Relaxed crystal structures

SrCd2P2 (P-3m1), relaxed in r2SCAN:
{"group": "P-3m1", "cell": {"a": 4.355, "c": 7.3}, "sites": [["Sr", "1a", 0, 0, 0], ["Cd", "2d", "1/3", "2/3", 0.3651], ["P", "2d", "1/3", "2/3", 0.7457]]}

SrSn2P2 (R-3m), relaxed in r2SCAN:
{"group": "R-3m", "cell": {"a": 4.126, "c": 26.646}, "sites": [["Sr", "3a", 0, 0, 0], ["Sn", "6c", 0, 0, 0.2111], ["P", "6c", 0, 0, 0.4066]]}

SrPb2P2 (R-3m), relaxed in r2SCAN:
{"group": "R-3m", "cell": {"a": 4.184, "c": 28.87}, "sites": [["Sr", "3a", 0, 0, 0], ["Pb", "6c", 0, 0, 0.2188], ["P", "6c", 0, 0, 0.3994]]}

BaPb2P2 (R-3m), relaxed in r2SCAN:
{"group": "R-3m", "cell": {"a": 4.269, "c": 29.25}, "sites": [["Ba", "3a", 0, 0, 0], ["Pb", "6c", 0, 0, 0.2162], ["P", "6c", 0, 0, 0.404]]}

BaPb2P2 (P-3m1), relaxed in r2SCAN:
{"group": "P-3m1", "cell": {"a": 4.235, "c": 10.187}, "sites": [["Ba", "1a", 0, 0, 0], ["Pb", "2d", "1/3", "2/3", 0.6603], ["P", "2d", "1/3", "2/3", 0.2038]]}

MgPb2P2 (R-3m), relaxed in r2SCAN:
{"group": "R-3m", "cell": {"a": 3.965, "c": 28.234}, "sites": [["Mg", "3a", 0, 0, 0], ["Pb", "6c", 0, 0, 0.2248], ["P", "6c", 0, 0, 0.3877]]}

SrTl2P2 (R-3m), relaxed in r2SCAN:
{"group": "R-3m", "cell": {"a": 4.235, "c": 26.957}, "sites": [["Sr", "3a", 0, 0, 0], ["Tl", "6c", 0, 0, 0.4472], ["P", "6c", 0, 0, 0.2629]]}

HgPb2P2 (P-3m1), relaxed in r2SCAN:
{"group": "P-3m1", "cell": {"a": 4.216, "c": 10.25}, "sites": [["Hg", "1a", 0, 0, 0], ["Pb", "2d", "1/3", "2/3", 0.3546], ["P", "2c", 0, 0, 0.2326]]}

RaPb2P2 (R-3m), relaxed in r2SCAN:
{"group": "R-3m", "cell": {"a": 4.306, "c": 29.654}, "sites": [["Ra", "3a", 0, 0, 0], ["Pb", "6c", 0, 0, 0.2148], ["P", "6c", 0, 0, 0.4065]]}

BaPb2P2 (R3m), relaxed in r2SCAN:
{"group": "R3m", "cell": {"a": 4.21, "c": 30.389}, "sites": [["Ba", "3a", 0, 0, 0], ["Pb", "3a", 0, 0, 0.4481], ["Pb", "3a", 0, 0, 0.2179], ["P", "3a", 0, 0, 0.7357], ["P", "3a", 0, 0, 0.5968]]}

BaSn2P2 (R-3m), relaxed in r2SCAN:
{"group": "R-3m", "cell": {"a": 4.189, "c": 27.501}, "sites": [["Ba", "3a", 0, 0, 0], ["Sn", "6c", 0, 0, 0.2097], ["P", "6c", 0, 0, 0.4105]]}

BaPb2P2 (R-3m), relaxed in r2SCAN:
{"group": "R-3m", "cell": {"a": 4.199, "c": 30.797}, "sites": [["Ba", "3a", 0, 0, 0], ["Pb", "6c", 0, 0, 0.1188], ["P", "6c", 0, 0, 0.4054]]}
